Relaxed structures: amorphous Zr43Ti38Nb19 oxide

A learned potential made each cell by melting and quenching, and DFT then relaxed it at 0 K.

A cell of the glass, with its volume free (Nb6O67Ti12Zr14), relaxed in r2SCAN+rVV10:
99
Lattice="10.6804 0 0 0 10.6804 0 0 0 10.6804" pbc="T T T"
Ti 1.593 0.579 0.046
O 1.605 4.566 0.097
O 3.048 9.985 0.328
Zr 4.758 6.66 0.386
O 9.309 3.774 0.615
Zr 7.782 5.271 0.569
Nb 0.403 3.236 0.933
O 0.306 10.279 0.88
O 0.008 7.482 1.36
O 7.837 0.038 1.493
Nb 9.588 8.89 1.544
O 6.709 3.699 1.552
Zr 1.783 6.174 1.587
O 1.792 1.805 1.73
Zr 8.054 2.159 1.691
O 4.896 8.318 1.664
O 6.265 6.173 1.822
O 10.039 1.822 1.926
O 3.711 5.639 1.965
Ti 3.439 9.448 2.025
O 4.482 0.266 2.32
O 8.793 5.786 2.34
O 0.691 4.589 2.477
O 2.255 7.874 2.58
O 7.969 8.441 2.613
O 4.078 2.992 2.776
Zr 5.309 4.515 2.885
Zr 0.539 0.794 3.194
O 9.996 9.864 3.219
O 2.224 10.318 3.241
Ti 3.514 1.421 3.302
Zr 6.018 7.817 3.377
O 7.323 1.524 3.513
O 8.907 3.42 3.463
Nb 9.792 5.052 3.661
Zr 7.962 10.307 3.929
O 10.624 6.8 4.18
O 5.325 6.118 4.281
O 4.099 8.562 4.263
O 6.153 9.655 4.309
O 1.86 1.792 4.544
O 6.473 3.966 4.569
Zr 2.083 8.072 4.614
O 9.968 1.543 4.828
O 4.521 1.119 4.888
O 7.391 7.32 5.01
Zr 7.966 2.597 5.178
O 8.654 5.214 5.325
O 2.549 6.297 5.338
O 0.626 4.117 5.372
Ti 6.724 5.662 5.471
O 9.026 9.391 5.542
Ti 4.542 9.932 5.546
O 3.657 3.763 5.556
Zr 9.433 7.399 5.698
O 7.695 0.644 5.769
Ti 0.783 2.262 5.9
O 2.643 9.674 5.897
O 0.685 8.215 6.138
Ti 2.227 4.74 6.178
Ti 4.501 2.369 6.456
Ti 9.217 0.117 6.82
O 0.459 0.503 6.753
O 6.338 2.556 6.792
O 5.397 8.997 6.882
O 4.031 0.744 7.243
O 8.891 2.379 7.212
O 6.154 5.904 7.195
O 1.858 2.909 7.327
O 9.699 6.475 7.441
Nb 1.285 9.523 7.491
O 10.002 9.386 7.911
O 4.391 3.537 8.039
O 2.264 5.414 8.008
Ti 6.004 7.874 8.174
O 7.768 8.048 8.167
O 3.043 8.782 8.221
O 8.174 0.25 8.39
Nb 7.422 2.159 8.457
Ti 5.492 4.881 8.774
O 4.488 6.778 8.812
Ti 2.577 7.07 8.828
Nb 9.564 7.556 8.933
O 0.847 7.847 8.89
O 1.684 0.016 8.986
Zr 4.091 10.632 9.108
O 5.888 0.981 9.157
O 7.061 3.915 9.219
Zr 2.655 3.449 9.26
O 5.649 9.127 9.658
O 3.327 1.686 9.957
O 0.801 2.285 10.03
O 6.492 6.278 9.968
O 4.315 4.69 10.197
O 9.229 6.232 10.152
Zr 7.326 10.375 10.201
O 7.941 1.733 10.326
O 8.806 8.92 10.436
O 2.715 7.072 10.657

A cell of the glass, with its volume free (Nb6O69Ti13Zr14), relaxed in r2SCAN+rVV10:
102
Lattice="10.6312 0 0 0 10.6312 0 0 0 10.6312" pbc="T T T"
O 4.1 5.166 0.077
O 7.688 7.59 0.128
O 2.904 10.089 0.082
Zr 5.688 6.49 0.224
O 5.405 10.084 0.302
Zr 9.126 1.195 0.417
Zr 0.762 9.354 0.361
Zr 2.487 1.534 0.5
O 9.093 5.191 0.64
O 0.68 0.673 0.881
Zr 0.409 4.295 0.889
O 3.702 7.404 0.886
Ti 7.151 9.433 0.914
O 10.414 7.564 1.151
O 9.345 9.8 1.218
O 7.232 0.691 1.379
O 1.78 5.781 1.376
Nb 3.921 9.333 1.448
O 6.608 5.347 1.688
O 5.747 8.222 1.758
O 1.775 2.949 1.944
O 8.917 2.505 1.972
O 1.97 8.778 1.978
O 3.524 0.542 2.233
Ti 8.529 4.943 2.446
Ti 9.36 8.277 2.531
O 7.656 9.025 2.743
O 5.39 2.437 2.851
O 10.431 4.468 2.864
Zr 2.552 6.926 2.874
O 8.679 6.622 3.008
Zr 7.384 1.825 3.062
Zr 5.495 4.455 3.148
O 3.869 5.528 3.075
O 4.034 8.431 3.509
O 7.524 3.887 3.593
O 5.835 10.459 3.743
Ti 4.305 1.016 3.831
Zr 1.139 3.159 3.855
Nb 6.09 8.392 3.851
O 10.261 8.765 4.02
O 0.396 1.327 4.207
O 5.975 6.552 4.41
O 8.245 0.936 4.637
O 3.273 2.508 4.575
O 1.886 7.548 4.717
O 1.881 4.791 4.927
O 3.231 10.557 4.949
O 5.425 4.133 5.151
O 7.532 8.701 5.183
O 9.979 3.319 5.379
O 5.567 1.485 5.508
Ti 3.246 8.863 5.504
Ti 9.873 1.497 5.555
O 9.245 6.645 5.637
Nb 0.195 8.089 5.686
O 5.202 8.948 5.728
Zr 6.875 10.574 6.01
Ti 4.387 2.733 6.084
Ti 5.363 5.744 6.082
O 3.776 6.705 6.169
O 1.397 9.404 6.315
Nb 2.237 5.464 6.631
Ti 8.02 7.542 6.743
O 7.532 4.629 6.835
Zr 9.627 4.847 6.766
O 0.614 1.245 6.864
O 0.724 6.55 6.908
O 8.518 0.644 7.026
O 9.591 8.815 6.951
O 4.058 4.378 7.074
O 6.265 6.961 7.11
O 3.292 1.823 7.255
O 1.059 4.061 7.342
Ti 2.268 0.308 7.387
O 3.474 9.328 7.435
O 7.297 9.047 7.671
Ti 5.279 8.721 7.81
O 5.636 0.019 7.931
O 5.759 2.734 8.105
O 9.286 3.491 8.196
O 8.839 6.443 8.29
Ti 8.958 10.017 8.408
Ti 7.296 3.743 8.493
Zr 0.526 2.498 8.608
O 2.852 5.642 8.597
O 1.854 0.788 9.052
O 9.984 0.662 9.153
Zr 4.145 3.856 9.185
O 5.155 7.791 9.312
O 6.248 4.956 9.405
O 9.942 8.607 9.501
Zr 6.03 1.059 9.617
O 1.843 8.07 9.691
O 7.601 2.319 9.841
O 7.746 10.296 9.843
O 2.144 3.273 9.858
O 0.472 5.747 9.887
Nb 9.396 6.849 10.07
Nb 2.374 6.443 10.221
O 4.415 2.119 10.341
O 10.339 2.804 10.428

A cell of the glass, with its volume free (Nb6O65Ti12Zr13), relaxed in r2SCAN+rVV10:
96
Lattice="10.6425 0 0 0 10.6425 0 0 0 10.6425" pbc="T T T"
O 10.48 9.761 0.384
Zr 8.853 0.422 0.463
O 4.745 6.726 0.591
Zr 6.788 7.787 0.583
O 5.131 3.46 0.739
O 7.089 5.504 0.704
O 6.878 1.028 0.802
O 5.255 9.179 0.948
O 1.767 1.872 1.279
O 1.691 4.364 1.35
O 2.793 9.761 1.322
Ti 1.23 0.109 1.386
Ti 3.655 7.983 1.412
O 8.068 9.358 1.414
Nb 0.685 6.039 1.582
Ti 5.442 0.28 1.734
Zr 3.406 3.104 1.748
O 9.734 4.422 1.794
O 10.04 1.27 1.883
O 2.148 7.082 2.08
O 9.731 6.919 2.43
Zr 0.343 2.964 2.48
Zr 8.078 5.48 2.477
O 7.196 7.325 2.541
O 4.198 1.414 2.602
Ti 8.839 8.568 2.935
O 3.879 4.529 3.179
O 4.504 7.751 3.218
O 10.313 9.554 3.17
O 6.086 10.127 3.165
O 1.774 0.204 3.382
O 2.178 2.747 3.616
O 6.412 4.977 3.653
O 0.896 5.027 3.793
Ti 4.666 6.099 3.932
O 10.154 2.857 4.437
O 8.816 5.442 4.434
Zr 3.338 1.011 4.561
O 8.081 8.794 4.593
Zr 6.044 8.795 4.654
Ti 0.588 10.208 4.687
O 5.474 1.221 4.803
Ti 2.769 4.088 4.789
O 7.494 2.942 5.029
O 3.259 5.918 5.204
O 5.858 6.748 5.194
Nb 10.441 4.881 5.296
O 1.252 8.704 5.33
O 4.15 9.81 5.361
Nb 7.137 5.061 5.547
O 9.606 0.284 5.586
O 3.822 2.844 5.59
Ti 9.082 2.157 5.785
O 1.707 0.747 5.886
Nb 5.954 2.23 6.17
O 1.417 3.933 6.182
O 0.32 6.257 6.346
O 8.953 4.058 6.599
O 5.85 4.159 6.555
Zr 2.071 7.373 6.571
O 6.471 9.444 6.621
O 7.685 6.349 6.756
O 7.668 1.37 6.95
Zr 8.489 10.015 7.147
Ti 4.589 9.715 7.213
O 4.008 7.879 7.305
O 10.231 2.204 7.414
O 5.143 1.113 7.528
O 9.032 8.167 7.818
Zr 1.289 0.868 7.966
Ti 1.647 4.208 8.025
O 2.972 10.306 7.998
O 2.642 5.736 8.141
O 1.247 8.067 8.171
O 10.312 10.299 8.235
O 2.229 2.647 8.543
Ti 7.891 6.788 8.515
Nb 9.199 3.39 8.65
O 0.049 4.45 8.936
O 8.038 4.957 9.031
O 5.125 9.642 9.034
O 4.909 4.904 9.057
Zr 4.174 6.842 9.077
O 6.252 7.235 9.143
O 6.877 2.765 9.17
O 7.856 10.437 9.243
Zr 6.102 0.825 9.37
Zr 10.42 8.447 9.4
O 1.716 0.279 9.988
O 9.356 2.172 10.007
Ti 3.359 10.083 9.961
Nb 6.21 4.28 10.117
O 3.062 8.177 10.142
O 8.584 7.53 10.16
O 4.427 0.875 10.595
O 0.471 6.751 10.593
